Relaxed crystal structures

RbCu3Se2 (P-3m1), relaxed in r2SCAN:
{"group": "P-3m1", "cell": {"a": 5.259, "c": 6.805}, "sites": [["Rb", "1a", 0, 0, 0], ["Cu", "3f", 0.5, 0, 0.5], ["Se", "2d", "1/3", "2/3", 0.2477]]}

RbK3Cu12Se8 (P-3m1), relaxed in r2SCAN:
{"group": "P-3m1", "cell": {"a": 10.419, "c": 6.594}, "sites": [["Rb", "1a", 0, 0, 0], ["K", "3e", 0.5, 0, 0], ["Cu", "6h", 0.2516, 0, 0.5], ["Cu", "6i", 0.2505, 0.7495, 0.5092], ["Se", "6i", 0.1697, 0.8303, 0.241], ["Se", "2d", "1/3", "2/3", 0.7737]]}

RbK3Cu12Se8 (Pm), relaxed in r2SCAN:
{"group": "Pm", "cell": {"a": 15.196, "b": 4.001, "c": 8.463, "beta": 111.99}, "sites": [["Rb", "1a", 0.1377, 0, 0.0438], ["K", "1a", 0.8642, 0, 0.9505], ["K", "1b", 0.635, 0.5, 0.047], ["K", "1b", 0.3651, 0.5, 0.9506], ["Cu", "1a", 0.0595, 0, 0.413], ["Cu", "1a", 0.9355, 0, 0.5805], ["Cu", "1b", 0.5605, 0.5, 0.4139], ["Cu", "1b", 0.4432, 0.5, 0.5908], ["Cu", "1a", 0.3121, 0, 0.553], ["Cu", "1a", 0.6874, 0, 0.4428], ["Cu", "1b", 0.8073, 0.5, 0.5468], ["Cu", "1b", 0.1896, 0.5, 0.4496], ["Cu", "1a", 0.4168, 0, 0.3823], ["Cu", "1a", 0.5867, 0, 0.6239], ["Cu", "1b", 0.9119, 0.5, 0.3746], ["Cu", "1b", 0.0837, 0.5, 0.6181], ["Se", "1a", 0.1971, 0, 0.6833], ["Se", "1a", 0.8004, 0, 0.3081], ["Se", "1b", 0.6967, 0.5, 0.6857], ["Se", "1b", 0.306, 0.5, 0.3216], ["Se", "1a", 0.4788, 0, 0.7687], ["Se", "1a", 0.5216, 0, 0.2337], ["Se", "1b", 0.9737, 0.5, 0.7571], ["Se", "1b", 0.0218, 0.5, 0.2359]]}

RbK3Cu12Se8 (R-3m), relaxed in r2SCAN:
{"group": "R-3m", "cell": {"a": 9.832, "c": 20.891}, "sites": [["Rb", "3a", 0, 0, 0], ["K", "9d", 0.5, 0, 0.5], ["Cu", "18h", 0.0884, 0.9116, 0.4476], ["Cu", "18h", 0.9144, 0.0856, 0.3376], ["Se", "6c", 0, 0, 0.2514], ["Se", "18h", 0.8404, 0.1596, 0.4277]]}
